Relaxed point defects in Zr5Ga5Sn3In7 (F222)

Each is one defect in a periodic cell, named by the atoms that it adds and removes. Nearby atoms may have rearranged, and its site needn't be the most stable one. Unless it was free, the lattice is the bulk crystal's, which may come from another functional.

One interstitial H atom (Ga15HIn21Sn9Zr15), relaxed in LDA with the lattice free:
61
Lattice="-0.0036 -0.0038 -9.4726 8.6189 0.0047 -23.6783 -0.0148 -14.4039 23.6757" pbc="T T T"
In 7.187 -1.505 -26.068
Ga 5.748 -0.009 -23.704
In 7.194 -4.325 -21.334
Sn 7.188 -1.429 -21.334
Ga 5.753 -2.926 -18.963
Zr 5.751 -0.004 -18.966
In 7.181 -7.218 -16.61
In 7.193 -4.355 -16.585
Sn 4.315 -1.418 -16.597
Ga 8.483 -8.815 -14.372
Ga 5.757 -5.724 -14.233
Zr 5.755 -2.849 -14.226
Zr 2.875 -0.006 -14.232
In 7.153 -10.109 -11.862
Sn 7.192 -7.217 -11.872
In 4.326 -4.341 -11.866
In 4.316 -1.491 -11.861
Ga 5.719 -8.689 -9.51
Zr 8.595 -8.625 -9.496
Zr 5.762 -5.798 -9.497
Zr 2.881 -2.84 -9.494
Ga 2.878 0.001 -9.497
In 7.135 -10.09 -7.179
In 7.168 -12.933 -7.131
Sn 4.306 -7.196 -7.142
In 4.325 -4.307 -7.123
In 1.442 -1.499 -7.127
Ga 5.727 -11.493 -4.768
Zr 5.716 -8.611 -4.766
Zr 0.005 -2.861 -4.76
Ga 2.88 -2.919 -4.762
Ga 0.003 -0.023 -4.763
Zr 2.896 -5.781 -4.741
Sn 7.167 -13.001 -2.395
In 4.282 -10.064 -2.384
In 4.319 -7.201 -2.387
In 1.447 -4.306 -2.387
Sn 1.443 -1.415 -2.392
Ga 2.914 -5.682 -0.061
Zr 5.724 -11.571 -0.027
Zr 2.809 -8.583 -0.023
Ga 0.009 -2.932 -0.021
Zr 0.004 -0.006 -0.023
H 1.069 -7.574 0.46
Sn 4.294 -12.992 2.338
In 4.276 -10.092 2.341
In 1.455 -4.349 2.332
In 1.455 -7.185 2.522
Zr 2.858 -11.561 4.706
Ga 2.865 -8.7 4.738
Ga -0.004 -5.713 4.741
Sn 1.445 -7.198 7.032
In 4.295 -12.913 7.075
In 1.409 -10.102 7.065
Ga 2.857 -11.487 9.443
Zr 0.036 -5.85 9.451
In 1.423 -12.913 11.813
In 1.407 -10.052 11.8
Ga -0.013 -11.499 14.164
Sn 1.424 -12.994 16.547
Zr -0.012 -11.584 18.915
